Relaxed point defects in Ga5As3Te3 (Cm)

Each is one defect in a periodic cell, named by the atoms that it adds and removes. Nearby atoms may have rearranged, and its site needn't be the most stable one. Unless it was free, the lattice is the bulk crystal's, which may come from another functional.

One interstitial As atom (As16Ga25Te15, charge -3), loosely relaxed in r2SCAN:
56
Lattice="-9.4274 0 6.6368 0 12.311 0 -8.2962 6.1555 -6.7032" pbc="T T T"
Te -8.453 5.712 -4.996
As -11.781 8.146 -4.157
As -8.328 10.309 -4.188
As -8.353 14.236 -4.236
Ga -9.548 16.252 -3.561
Ga -6.006 10.119 -3.391
Ga -6.033 14.491 -3.431
Ga -12.944 6.147 -3.179
Ga -9.512 8.41 -3.14
Ga -9.39 12.287 -3.13
Ga -5.653 6.183 -2.95
As -7.912 6.807 -2.365
Te -9.431 4.34 -0.903
Te -2.394 4.152 -0.783
Te -16.635 8.082 -0.824
Te -2.523 8.18 -0.811
Te -6.036 10.244 -0.772
Te -13.384 10.504 -0.829
As -16.331 12.334 -0.841
As -2.125 12.372 -0.76
Te -6.011 14.182 -0.8
Te -13.12 14.337 -0.837
As -12.752 6.145 -0.746
As -9.273 12.39 -0.702
As -5.176 5.938 -0.52
Te -10.09 8.399 -0.536
Ga -6.923 7.734 -0.283
Ga -6.862 4.276 -0.075
Ga -14.069 8.06 -0.066
Ga -17.608 10.425 -0.058
Ga -10.517 14.367 -0.134
Ga -14.214 16.639 -0.088
Ga -3.469 1.875 0.05
Ga -3.504 10.519 -0.001
Ga -10.841 10.721 0.009
As -7.171 8.085 2.24
Te -14.268 12.321 2.239
Te -10.659 6.176 2.284
Te -7.06 12.321 2.309
As -7.102 4.129 2.426
As -14.248 4.183 2.431
Te -3.502 6.147 2.398
As -14.16 8.166 2.426
As -10.668 14.364 2.379
As -3.628 10.261 2.477
As -10.724 10.47 2.467
Ga -8.34 10.075 3.084
Ga -8.347 2.17 3.234
Ga -11.897 4.001 3.208
Ga -4.905 8.296 3.211
Ga -11.851 8.421 3.18
Ga -4.782 3.962 3.282
Ga -8.226 6.151 3.423
Ga -11.875 12.435 3.485
Te -8.427 10.291 5.711
Ga -9.426 7.989 6.606

One interstitial As atom (As16Ga25Te15, charge +2, atomic moments summing to 0.5 μB), loosely relaxed in r2SCAN:
56
Lattice="-9.4274 0 6.6368 0 12.311 0 -8.2962 6.1555 -6.7032" pbc="T T T"
Te -8.302 6.15 -4.411
As -8.333 10.307 -4.281
As -8.29 14.307 -4.267
Ga -5.981 10.135 -3.661
Ga -9.533 8.32 -3.497
Ga -9.523 16.275 -3.486
Ga -5.975 14.451 -3.445
Ga -9.391 12.318 -3.343
Ga -12.784 6.137 -3.191
Ga -5.914 6.121 -3.187
Te -5.815 10.047 -1.021
Te -9.546 4.22 -0.859
Te -9.591 8.124 -0.861
As -9.691 12.312 -0.903
Te -13.156 14.235 -0.852
Te -2.554 4.201 -0.78
As -12.758 6.099 -0.771
As -5.664 6.055 -0.761
Te -2.51 8.064 -0.78
Te -13.245 10.287 -0.848
As -16.301 12.285 -0.81
As -2.063 12.347 -0.763
Te -6.059 14.14 -0.824
Ga -3.509 1.835 -0.075
Ga -7.014 4.183 -0.083
Ga -14.174 7.941 -0.123
Ga -14.163 16.563 -0.094
Ga -7.065 7.866 -0.04
Ga -10.752 10.32 -0.001
Ga -3.319 10.446 -0.039
Ga -10.676 14.357 0.015
As -7.83 11.285 0.362
Te -14.154 12.322 2.192
Te -3.54 6.122 2.288
Te -10.634 6.15 2.262
As -3.553 1.997 2.417
As -14.224 4.145 2.404
As -7.107 4.187 2.411
As -14.217 8.097 2.364
As -7.109 8.162 2.437
As -3.551 10.275 2.424
As -10.707 10.296 2.46
As -10.708 14.336 2.469
Te -7.1 12.403 2.715
Ga -11.919 4.024 3.232
Ga -4.794 3.954 3.237
Ga -11.906 8.282 3.22
Ga -4.773 8.293 3.218
Ga -8.433 2.353 3.305
Ga -8.398 10.08 3.264
Ga -8.231 6.165 3.473
Ga -11.803 12.302 3.467
Te -8.456 1.948 5.893
Te -8.424 10.319 5.89
Ga -9.426 4.307 6.58
Ga -9.377 7.97 6.591

One interstitial As atom (As16Ga25Te15, charge -2, atomic moments summing to 0.6 μB), relaxed in r2SCAN:
56
Lattice="-9.4274 0 6.6368 0 12.311 0 -8.2962 6.1555 -6.7032" pbc="T T T"
Te -8.489 5.687 -4.999
As -11.772 8.139 -4.164
As -8.317 10.336 -4.201
As -8.336 14.208 -4.236
Ga -9.595 16.177 -3.587
Ga -5.994 10.151 -3.414
Ga -6.025 14.513 -3.423
Ga -12.939 6.144 -3.182
Ga -9.473 8.422 -3.2
Ga -9.389 12.284 -3.11
Ga -5.579 6.244 -2.937
As -7.918 6.683 -2.591
Te -9.468 4.313 -0.942
Te -2.473 4.188 -0.77
As -12.756 6.156 -0.751
Te -2.506 8.168 -0.81
Te -6.09 10.276 -0.8
Te -13.281 10.446 -0.823
As -16.326 12.309 -0.831
As -2.186 12.35 -0.775
Te -6.026 14.215 -0.792
Te -13.126 14.327 -0.827
As -9.239 12.405 -0.688
Te -9.885 8.373 -0.551
As -5.328 6.055 -0.467
Ga -7.106 7.821 -0.258
Ga -6.921 4.286 -0.063
Ga -14.101 8.042 -0.067
Ga -17.663 10.447 -0.064
Ga -10.539 14.346 -0.114
Ga -14.173 16.639 -0.061
Ga -3.488 1.878 0.046
Ga -3.557 10.49 -0.027
Ga -10.747 10.69 0.031
Te -14.236 12.349 2.238
Te -10.651 6.168 2.29
As -7.165 8.093 2.302
Te -7.054 12.328 2.318
As -7.106 4.13 2.438
As -14.24 4.21 2.449
Te -3.49 6.144 2.405
As -14.128 8.202 2.425
As -10.666 14.362 2.401
As -3.657 10.249 2.457
As -10.687 10.452 2.48
Ga -8.315 10.096 3.117
Ga -8.345 2.169 3.246
Ga -11.897 4.001 3.221
Ga -4.892 8.283 3.224
Ga -11.823 8.415 3.187
Ga -4.773 3.957 3.267
Ga -8.227 6.144 3.443
Ga -11.853 12.41 3.467
Te -8.38 10.283 5.739
Te -8.378 1.935 5.89
Ga -9.398 7.983 6.609

One interstitial Ga atom (As15Ga26Te15, charge +3), relaxed in r2SCAN:
56
Lattice="-9.4274 0 6.6368 0 12.311 0 -8.2962 6.1555 -6.7032" pbc="T T T"
Te -8.304 6.157 -4.459
As -8.287 10.296 -4.254
As -8.287 14.333 -4.256
Ga -9.521 8.315 -3.478
Ga -5.962 10.16 -3.466
Ga -5.964 14.469 -3.468
Ga -9.521 16.311 -3.474
Ga -5.873 6.159 -3.397
Ga -13.002 6.159 -3.217
Ga -9.262 12.313 -3.2
Te -2.369 4.056 -0.901
As -6.013 6.155 -0.935
Te -9.61 8.098 -0.854
Te -2.364 8.259 -0.901
Te -13.143 10.365 -0.857
Te -13.146 14.258 -0.858
Te -9.614 4.211 -0.85
As -12.747 6.159 -0.804
Te -6.055 10.398 -0.842
As -16.192 12.314 -0.847
As -9.219 12.313 -0.781
As -2.109 12.316 -0.765
Te -6.063 14.226 -0.846
Ga -14.14 8.012 -0.158
Ga -14.138 16.614 -0.161
Ga -3.762 6.158 -0.125
Ga -10.593 10.446 -0.114
Ga -17.515 10.477 -0.074
Ga -17.51 14.153 -0.077
Ga -10.597 14.174 -0.109
Ga -3.567 1.775 -0.017
Ga -7.116 4.159 -0.026
Ga -7.111 8.153 -0.031
Ga -3.561 10.539 -0.014
Te -10.591 6.16 2.186
Te -14.165 12.315 2.211
Te -7.083 12.317 2.242
As -14.209 4.144 2.334
As -14.207 8.177 2.337
As -3.557 1.977 2.443
As -7.137 4.15 2.431
As -7.134 8.169 2.426
As -10.664 10.334 2.386
As -3.556 10.341 2.447
As -10.666 14.297 2.389
Te -3.553 6.157 2.498
Ga -11.875 4.011 3.037
Ga -11.872 8.308 3.04
Ga -8.345 2.145 3.194
Ga -4.85 3.874 3.249
Ga -4.85 8.44 3.248
Ga -8.343 10.173 3.186
Ga -8.226 6.16 3.449
Ga -11.795 12.314 3.443
Te -8.41 1.951 5.822
Te -8.405 10.366 5.816

One interstitial Ga atom (As15Ga26Te15, charge +1), loosely relaxed in r2SCAN:
56
Lattice="-9.4274 0 6.6368 0 12.311 0 -8.2962 6.1555 -6.7032" pbc="T T T"
Te -8.302 6.12 -4.397
As -8.364 10.332 -4.236
As -8.343 14.309 -4.23
Ga -9.549 8.3 -3.562
Ga -6.049 10.146 -3.402
Ga -6.022 14.45 -3.413
Ga -9.552 16.291 -3.424
Ga -12.984 6.122 -3.293
Ga -9.47 12.329 -3.191
Ga -5.937 6.135 -3.136
As -13.043 6.129 -0.864
Te -9.411 8.305 -0.923
Te -9.638 4.271 -0.801
Te -2.506 8.118 -0.838
Te -13.137 10.289 -0.824
Te -6.057 10.336 -0.765
As -9.208 12.41 -0.775
Te -13.147 14.221 -0.808
Te -6.097 14.267 -0.785
Te -2.57 4.185 -0.749
As -5.642 6.098 -0.724
As -16.278 12.326 -0.701
As -2.143 12.301 -0.706
Ga -14.377 8.024 -0.056
Ga -10.606 14.235 -0.063
Ga -3.543 1.832 -0.03
Ga -7.081 4.297 -0.031
Ga -6.914 7.974 0.025
Ga -3.498 10.426 -0.042
Ga -10.575 10.586 -0.036
Ga -14.174 16.492 0.005
Ga -11.595 7.649 0.493
Te -3.565 6.155 2.308
Te -14.184 12.285 2.3
Te -7.112 12.306 2.299
As -14.313 8.134 2.45
As -10.654 10.324 2.45
As -10.676 14.266 2.431
As -3.593 1.981 2.456
As -14.221 4.14 2.474
As -7.098 4.124 2.459
Te -10.551 6.01 2.521
As -7.123 8.14 2.492
As -3.573 10.278 2.456
Ga -11.925 8.315 3.108
Ga -8.36 2.163 3.226
Ga -11.912 3.868 3.288
Ga -4.783 3.974 3.251
Ga -4.799 8.312 3.273
Ga -8.336 10.142 3.258
Ga -11.781 12.292 3.507
Ga -8.094 6.109 3.586
Te -8.554 1.981 5.846
Te -8.393 10.369 5.885
Ga -9.438 4.352 6.619
Ga -9.406 8.03 6.611

One interstitial Ga atom (As15Ga26Te15, charge +2, atomic moments summing to 0.5 μB), loosely relaxed in r2SCAN:
56
Lattice="-9.4274 0 6.6368 0 12.311 0 -8.2962 6.1555 -6.7032" pbc="T T T"
Te -8.285 6.133 -4.402
As -8.35 10.337 -4.237
As -8.358 14.317 -4.204
Ga -9.545 8.304 -3.592
Ga -6.031 10.143 -3.409
Ga -6.035 14.442 -3.404
Ga -9.547 16.321 -3.416
Ga -12.997 18.446 -3.379
Ga -9.465 12.325 -3.166
Ga -5.921 6.145 -3.147
As -13.225 6.116 -0.949
Te -9.398 8.353 -0.93
Te -9.632 4.301 -0.783
Te -2.558 8.112 -0.758
Te -13.15 10.319 -0.831
Te -6.039 10.359 -0.773
Te -13.129 14.222 -0.817
Te -6.106 14.256 -0.778
Te -2.572 4.217 -0.748
As -5.631 6.101 -0.735
As -16.308 12.347 -0.702
As -2.137 12.328 -0.719
As -9.23 12.401 -0.745
Ga -3.544 1.859 -0.055
Ga -7.065 4.302 -0.026
Ga -6.875 7.991 0.024
Ga -0.012 8.035 0.003
Ga -14.318 8.096 -0.022
Ga -3.491 10.464 -0.034
Ga -10.629 10.587 -0.017
Ga -10.6 14.251 -0.044
Ga -14.23 16.429 0.009
Ga -11.365 7.082 0.27
Te -3.553 6.149 2.32
Te -14.194 12.292 2.292
Te -7.141 12.311 2.266
As -3.592 1.997 2.435
As -10.674 14.275 2.443
As -14.241 4.131 2.468
As -7.11 4.137 2.464
As -14.247 8.137 2.453
As -7.101 8.162 2.483
As -10.671 10.3 2.45
As -3.563 10.294 2.455
Te -10.595 6.083 2.61
Ga -4.787 3.981 3.243
Ga -8.359 2.171 3.253
Ga -11.951 3.85 3.297
Ga -4.777 8.322 3.265
Ga -11.931 8.358 3.256
Ga -8.344 10.142 3.25
Ga -11.796 12.289 3.499
Ga -8.045 6.141 3.582
Te -8.51 1.997 5.877
Te -8.43 10.357 5.88
Ga -9.437 4.351 6.615

Te in place of one Ga atom (As15Ga24Te16, charge +3), loosely relaxed in r2SCAN:
55
Lattice="-9.4274 0 6.6368 0 12.311 0 -8.2962 6.1555 -6.7032" pbc="T T T"
Te -8.314 6.146 -4.426
As -8.33 14.328 -4.233
As -8.26 10.312 -4.028
Ga -5.874 6.086 -3.399
Ga -9.565 8.263 -3.445
Ga -5.853 10.127 -3.422
Ga -6.011 14.453 -3.449
Ga -9.554 16.306 -3.432
Ga -12.951 6.18 -3.216
Ga -9.458 12.397 -3.138
As -5.766 5.845 -0.97
Te -16.531 8.031 -0.863
Te -13.161 14.234 -0.851
Te -9.653 4.195 -0.796
Te -3.294 4.61 -0.823
As -12.699 6.111 -0.799
Te -9.438 8.046 -0.814
Te -2.509 8.222 -0.767
Te -13.059 10.337 -0.814
Te -5.99 10.297 -0.798
As -16.155 12.374 -0.757
Te -6.185 14.061 -0.837
As -9.198 12.311 -0.701
As -2.122 12.518 -0.727
Ga -14.132 16.581 -0.187
Ga -3.67 1.994 -0.079
Ga -13.963 8.006 -0.058
Ga -17.702 14.21 -0.074
Ga -7.147 4.043 -0.037
Te -0.079 4.251 -0.003
Ga -6.839 7.949 -0.017
Ga -10.52 10.412 -0.044
Ga -3.431 10.603 -0.011
Ga -10.622 14.157 -0.006
As -14.251 4.099 2.275
Te -10.611 6.153 2.34
Te -3.537 6.18 2.347
Te -14.14 12.307 2.263
Te -7.09 12.33 2.321
As -3.583 2.039 2.428
As -7.09 4.148 2.449
As -14.141 8.127 2.416
As -7.063 8.132 2.443
As -10.657 10.329 2.433
As -3.564 10.351 2.454
As -10.715 14.377 2.504
Ga -8.352 2.189 3.19
Ga -12.016 4.066 3.233
Ga -11.827 8.334 3.246
Ga -8.333 10.129 3.169
Ga -4.768 3.999 3.267
Ga -4.756 8.36 3.251
Ga -8.193 6.147 3.464
Ga -11.754 12.339 3.493
Te -8.392 10.338 5.789

Ga in place of one Te atom (As15Ga26Te14, charge +3), loosely relaxed in r2SCAN:
55
Lattice="-9.4274 0 6.6368 0 12.311 0 -8.2962 6.1555 -6.7032" pbc="T T T"
Te -8.264 6.161 -4.363
As -8.322 10.349 -4.215
As -8.304 14.316 -4.249
Ga -9.573 8.314 -3.746
Ga -5.98 14.491 -3.453
Ga -9.544 16.291 -3.517
Ga -5.997 10.153 -3.416
Ga -12.979 6.163 -3.298
Ga -5.834 6.182 -3.21
Ga -9.46 12.347 -3.205
Te -9.522 4.197 -0.862
As -12.787 6.249 -0.868
Te -13.138 10.362 -0.852
Te -2.52 4.237 -0.821
As -5.686 6.141 -0.783
Te -2.469 8.115 -0.807
Te -6.137 10.31 -0.792
As -16.277 12.315 -0.773
As -9.171 12.329 -0.773
Te -6.031 14.227 -0.829
Te -13.131 14.286 -0.843
Te -16.609 16.557 -0.831
As -2.136 12.283 -0.735
Ga -10.22 6.968 -0.487
Ga -3.478 1.874 -0.097
Ga -14.167 8.074 -0.058
Ga -3.533 10.426 -0.069
Ga -17.63 14.21 -0.107
Ga -14.052 16.608 -0.065
Ga -6.965 4.24 -0.03
Ga -6.957 7.955 0.047
Ga -10.626 14.163 -0.023
Ga -10.744 10.729 0.058
Te -10.586 6.223 2.306
Te -3.535 6.192 2.273
Te -14.178 12.313 2.265
Te -7.079 12.342 2.262
As -3.635 2.026 2.41
As -14.184 4.179 2.402
As -7.104 4.174 2.447
As -14.195 8.187 2.411
As -3.569 10.328 2.424
As -10.639 14.325 2.446
As -7.117 8.185 2.485
As -10.647 10.347 2.466
Ga -8.307 2.183 3.24
Ga -11.878 3.981 3.192
Ga -4.776 4.048 3.214
Ga -4.765 8.346 3.229
Ga -11.889 8.378 3.221
Ga -8.305 10.202 3.243
Ga -8.161 6.171 3.511
Ga -11.794 12.351 3.487
Te -8.405 1.959 5.866
Ga -9.392 4.309 6.602

Ga in place of one Te atom (As15Ga26Te14, charge -3), loosely relaxed in r2SCAN:
55
Lattice="-9.4274 0 6.6368 0 12.311 0 -8.2962 6.1555 -6.7032" pbc="T T T"
Te -8.257 6.129 -4.399
As -8.331 14.257 -4.262
As -8.326 10.255 -4.217
Ga -5.984 14.503 -3.481
Ga -9.516 16.279 -3.498
Ga -6.011 10.112 -3.399
Ga -9.551 8.286 -3.251
Ga -5.873 6.097 -3.142
Ga -12.773 6.295 -3.144
Ga -9.397 12.272 -3.143
Ga -9.897 8.075 -0.86
Te -13.188 10.6 -0.876
Te -9.592 4.134 -0.845
Te -2.447 4.155 -0.796
As -12.126 6.586 -0.766
Te -16.523 8.047 -0.83
Te -2.693 8.049 -0.791
Te -6.198 10.174 -0.777
As -16.371 12.294 -0.771
Te -6.114 14.184 -0.85
Te -13.217 14.544 -0.766
As -5.757 6.136 -0.7
As -9.286 12.28 -0.706
As -2.209 12.295 -0.696
Ga -10.599 10.278 -0.163
Ga -14.154 17.167 -0.195
Ga -3.579 1.863 -0.091
Ga -7.053 4.223 -0.092
Ga -7.522 7.762 -0.126
Ga -0.123 7.929 -0.064
Ga -13.894 8.171 -0.125
Ga -17.625 10.36 -0.064
Ga -10.681 14.131 -0.076
Ga -3.632 10.432 -0.028
Te -10.611 6.182 2.321
Te -3.522 6.208 2.345
Te -14.156 12.287 2.311
As -3.516 2.08 2.358
As -7.114 4.127 2.417
As -14.182 4.175 2.367
As -14.191 8.145 2.397
As -7.127 8.107 2.411
As -10.667 10.341 2.382
As -10.638 14.298 2.445
As -3.575 10.329 2.478
Te -6.983 12.24 2.467
Ga -8.292 2.121 3.24
Ga -11.882 3.988 3.208
Ga -4.776 4.002 3.229
Ga -11.888 8.379 3.236
Ga -4.832 8.348 3.313
Ga -8.388 10.044 3.29
Ga -8.187 6.141 3.506
Ga -11.739 12.288 3.508
Te -8.606 10.228 5.863

Ga in place of one Te atom (As15Ga26Te14, charge +2, atomic moments summing to 0.6 μB), relaxed in r2SCAN:
55
Lattice="-9.4274 0 6.6368 0 12.311 0 -8.2962 6.1555 -6.7032" pbc="T T T"
Ga -8.276 10.43 -6.651
Te -8.287 6.171 -4.418
As -8.298 14.291 -4.257
As -8.393 10.233 -4.142
Ga -9.514 16.295 -3.561
Ga -5.973 14.491 -3.474
Ga -6.052 10.139 -3.398
Ga -12.965 6.206 -3.32
Ga -9.641 8.201 -3.288
Ga -5.878 6.164 -3.235
Ga -9.438 12.303 -3.211
Te -9.503 4.26 -0.903
As -12.677 6.326 -0.887
Te -13.112 10.38 -0.878
Te -6.027 14.217 -0.851
Te -2.523 4.228 -0.807
As -5.75 6.188 -0.796
Ga -9.92 7.167 -0.765
Te -2.454 8.114 -0.814
Te -6.18 10.24 -0.774
As -16.292 12.269 -0.752
As -9.166 12.376 -0.771
Te -13.128 14.328 -0.84
Te -16.588 16.561 -0.817
As -2.161 12.261 -0.749
Ga -3.477 1.868 -0.098
Ga -6.949 4.233 -0.053
Ga -14.134 8.093 -0.054
Ga -3.57 10.406 -0.072
Ga -17.607 14.197 -0.105
Ga -13.988 16.683 -0.08
Ga -7.231 7.897 0.033
Ga -10.625 14.215 -0.021
Ga -10.732 10.767 0.071
Te -10.576 6.218 2.254
Te -3.534 6.195 2.281
Te -14.199 12.287 2.268
Te -7.086 12.332 2.276
As -3.591 2.028 2.38
As -14.168 4.187 2.391
As -7.11 4.172 2.433
As -14.205 8.185 2.419
As -3.566 10.33 2.421
As -7.129 8.155 2.501
As -10.646 10.34 2.473
As -10.645 14.343 2.455
Ga -8.307 2.183 3.243
Ga -11.863 4.023 3.205
Ga -4.772 4.017 3.173
Ga -11.885 8.35 3.208
Ga -4.773 8.35 3.221
Ga -8.301 10.179 3.258
Ga -8.193 6.152 3.53
Ga -11.804 12.35 3.473
Te -8.385 1.951 5.871

Te in place of one As atom (As29Ga50Te31, charge +1), relaxed in r2SCAN:
110
Lattice="-4.7515 12.311 -6.6899 -4.7515 -12.311 -6.6899 -12.9721 6.1555 6.6235" pbc="T T T"
Te -9.518 0 -11.051
As -13.077 1.996 -10.931
Ga -7.202 -4.001 -10.126
Ga -10.749 -2.188 -10.127
Ga -10.747 2.189 -10.127
Ga -7.202 3.999 -10.123
Te -7.276 -8.098 -7.481
Te -7.254 -4.278 -7.499
Te -10.858 -1.935 -7.49
As -13.973 -0.002 -7.46
Te -6.95 0.004 -7.45
Te -10.86 1.94 -7.492
Te -14.378 4.226 -7.508
Te -7.253 4.281 -7.495
As -17.509 6.155 -7.477
Te -7.275 8.101 -7.483
As -10.431 6.154 -7.441
Ga -15.34 1.863 -6.77
Ga -18.879 4.28 -6.821
Ga -11.801 8.019 -6.751
Ga -11.825 -4.313 -6.747
Ga -8.368 -2.062 -6.651
Ga -11.826 4.314 -6.741
Ga -8.256 10.452 -6.739
Ga -8.372 2.068 -6.648
Te -8.272 -6.161 -4.35
Te -18.9 -0.003 -4.394
Te -11.821 0 -4.374
Te -15.356 6.154 -4.383
Te -8.274 6.153 -4.35
Te -11.813 12.305 -4.374
As -11.872 -4.161 -4.253
As -15.407 -2 -4.272
Te -4.726 -0.002 -4.332
As -15.405 1.992 -4.273
As -18.925 4.118 -4.322
As -18.925 8.193 -4.32
As -11.866 8.155 -4.256
As -15.401 10.32 -4.274
As -4.779 -8.145 -4.238
As -4.774 -4.162 -4.227
As -8.325 -2.019 -4.189
As -8.326 2.016 -4.187
As -11.869 4.157 -4.249
As -4.774 4.161 -4.229
As -4.781 8.145 -4.236
As -8.326 10.313 -4.242
Ga -13.076 -2.169 -3.458
Ga -16.595 3.987 -3.471
Ga -20.028 6.154 -3.469
Ga -16.593 8.325 -3.473
Ga -13.071 10.145 -3.452
Ga -13.073 14.469 -3.462
Ga -9.537 -8.327 -3.442
Ga -9.547 -4.02 -3.422
Ga -2.44 -3.988 -3.417
Ga -5.968 -2.174 -3.415
Ga -13.076 2.165 -3.45
Ga -5.967 2.172 -3.418
Ga -9.545 4.013 -3.412
Ga -2.441 3.988 -3.416
Ga -9.536 8.321 -3.444
Ga -12.955 -6.164 -3.204
Ga -5.871 -6.154 -3.168
Ga -16.492 -0.005 -3.215
Ga -9.438 -0.003 -3.176
Ga -2.307 0.001 -3.161
Ga -12.95 6.158 -3.198
Ga -5.871 6.151 -3.169
Ga -16.493 12.311 -3.213
Ga -9.415 12.308 -3.186
Te -16.683 8.104 -0.851
Te -16.701 -4.22 -0.847
Te -9.618 -4.225 -0.804
Te -13.151 -1.922 -0.838
Te -6.071 -1.933 -0.797
As -16.299 -0.01 -0.797
As -9.213 0.005 -0.764
Te -13.157 1.937 -0.827
Te -6.068 1.935 -0.8
Te -16.686 4.206 -0.848
Te -9.615 4.229 -0.797
As -12.758 6.157 -0.783
As -5.678 6.156 -0.752
Te -9.627 8.085 -0.821
Te -13.155 10.38 -0.828
As -16.301 12.321 -0.795
Te -13.152 14.234 -0.84
Te -16.7 16.535 -0.847
As -2.131 -0.001 -0.744
Ga -14.129 -4.281 -0.133
Ga -17.683 -1.866 -0.114
Ga -10.588 -1.86 -0.079
Ga -17.655 1.853 -0.095
Ga -10.592 1.865 -0.074
Ga -14.121 4.295 -0.084
Ga -7.046 4.29 -0.059
Ga -14.117 8.02 -0.083
Ga -10.592 10.446 -0.077
Ga -17.653 10.454 -0.095
Ga -17.681 14.179 -0.112
Ga -3.502 1.859 -0.05
Te -14.149 0 2.297
Te -10.609 6.154 2.313
As -10.658 1.997 2.421
As -14.201 4.156 2.409
As -7.115 4.152 2.434
As -14.2 8.158 2.41
Ga -11.867 3.988 3.217
Ga -11.865 8.321 3.218

As in place of one Te atom (As31Ga50Te29, charge -1), relaxed in r2SCAN:
110
Lattice="-4.7515 12.311 -6.6899 -4.7515 -12.311 -6.6899 -12.9721 6.1555 6.6235" pbc="T T T"
Te -9.504 0.036 -11.003
As -13.036 2.008 -10.907
Ga -7.201 -3.983 -10.108
Ga -10.734 -2.146 -10.124
Ga -7.216 4 -10.101
Ga -10.741 2.166 -9.885
Ga -7.098 0.005 -9.834
Te -7.279 -8.093 -7.485
Te -7.284 -4.205 -7.483
Te -10.831 -1.915 -7.496
As -13.961 0.011 -7.459
As -10.854 1.903 -7.48
Te -14.306 4.212 -7.506
Te -7.298 4.202 -7.487
As -17.519 6.157 -7.473
Te -7.278 8.09 -7.482
As -6.944 0.074 -7.415
As -10.439 6.12 -7.449
Ga -11.797 -4.28 -6.765
Ga -8.257 -1.834 -6.752
Ga -15.328 1.884 -6.776
Ga -8.497 1.866 -6.836
Ga -11.672 4.106 -6.846
Ga -18.892 4.297 -6.776
Ga -11.799 7.984 -6.764
Ga -8.258 10.446 -6.738
Te -18.912 0.001 -4.392
Te -11.821 0.005 -4.389
Te -8.285 6.148 -4.354
Te -15.366 6.153 -4.384
Te -11.818 12.309 -4.358
Te -8.274 -6.158 -4.349
As -11.873 -4.154 -4.264
As -15.412 -1.996 -4.273
As -8.333 -1.992 -4.25
Te -4.735 -0.004 -4.346
As -15.408 2 -4.272
As -8.345 1.999 -4.294
As -18.963 4.168 -4.279
As -11.852 4.153 -4.307
As -11.871 8.15 -4.264
As -18.969 8.16 -4.277
As -15.416 10.311 -4.272
As -4.8 -8.19 -4.211
As -4.785 -4.159 -4.231
As -4.788 4.154 -4.238
As -4.786 8.158 -4.227
As -8.323 10.317 -4.241
Ga -9.536 -3.989 -3.452
Ga -13.074 -2.155 -3.461
Ga -13.063 2.184 -3.475
Ga -6.02 2.162 -3.457
Ga -16.627 3.986 -3.475
Ga -16.631 8.317 -3.473
Ga -9.536 8.322 -3.451
Ga -13.08 10.139 -3.457
Ga -13.078 14.479 -3.455
Ga -9.53 -8.336 -3.432
Ga -2.451 -3.986 -3.418
Ga -5.999 -2.169 -3.436
Ga -9.545 3.966 -3.445
Ga -2.454 3.988 -3.421
Ga -12.954 -6.156 -3.202
Ga -5.851 -6.174 -3.171
Ga -16.5 0 -3.212
Ga -9.416 0.02 -3.202
Ga -2.33 0.004 -3.161
Ga -12.944 6.132 -3.223
Ga -5.877 6.153 -3.181
Ga -16.508 12.308 -3.213
Ga -9.398 12.333 -3.19
Te -16.707 -4.218 -0.845
Te -9.622 -4.215 -0.824
Te -6.074 -1.954 -0.807
Te -13.164 -1.935 -0.832
As -16.326 -0.005 -0.789
As -9.232 0.006 -0.779
Te -13.161 1.94 -0.845
Te -6.067 1.934 -0.817
Te -16.716 4.224 -0.848
Te -9.614 4.221 -0.813
As -12.772 6.148 -0.796
As -5.688 6.154 -0.76
Te -16.71 8.093 -0.847
Te -9.619 8.101 -0.822
Te -13.163 10.376 -0.832
As -16.325 12.302 -0.793
Te -13.153 14.255 -0.83
Te -16.708 16.535 -0.84
As -2.139 0.001 -0.742
Ga -14.142 -4.294 -0.083
Ga -17.694 -1.869 -0.075
Ga -10.596 -1.86 -0.081
Ga -17.691 1.864 -0.102
Ga -10.598 1.868 -0.078
Ga -14.147 4.291 -0.097
Ga -7.05 4.284 -0.065
Ga -14.143 8.013 -0.102
Ga -17.72 10.445 -0.115
Ga -10.592 10.464 -0.083
Ga -17.687 14.173 -0.101
Ga -3.499 1.865 -0.023
Te -14.161 0.006 2.295
Te -10.616 6.156 2.312
As -10.663 1.997 2.423
As -14.209 4.162 2.404
As -7.113 4.157 2.434
As -14.207 8.155 2.399
Ga -11.876 3.987 3.223
Ga -11.873 8.326 3.222
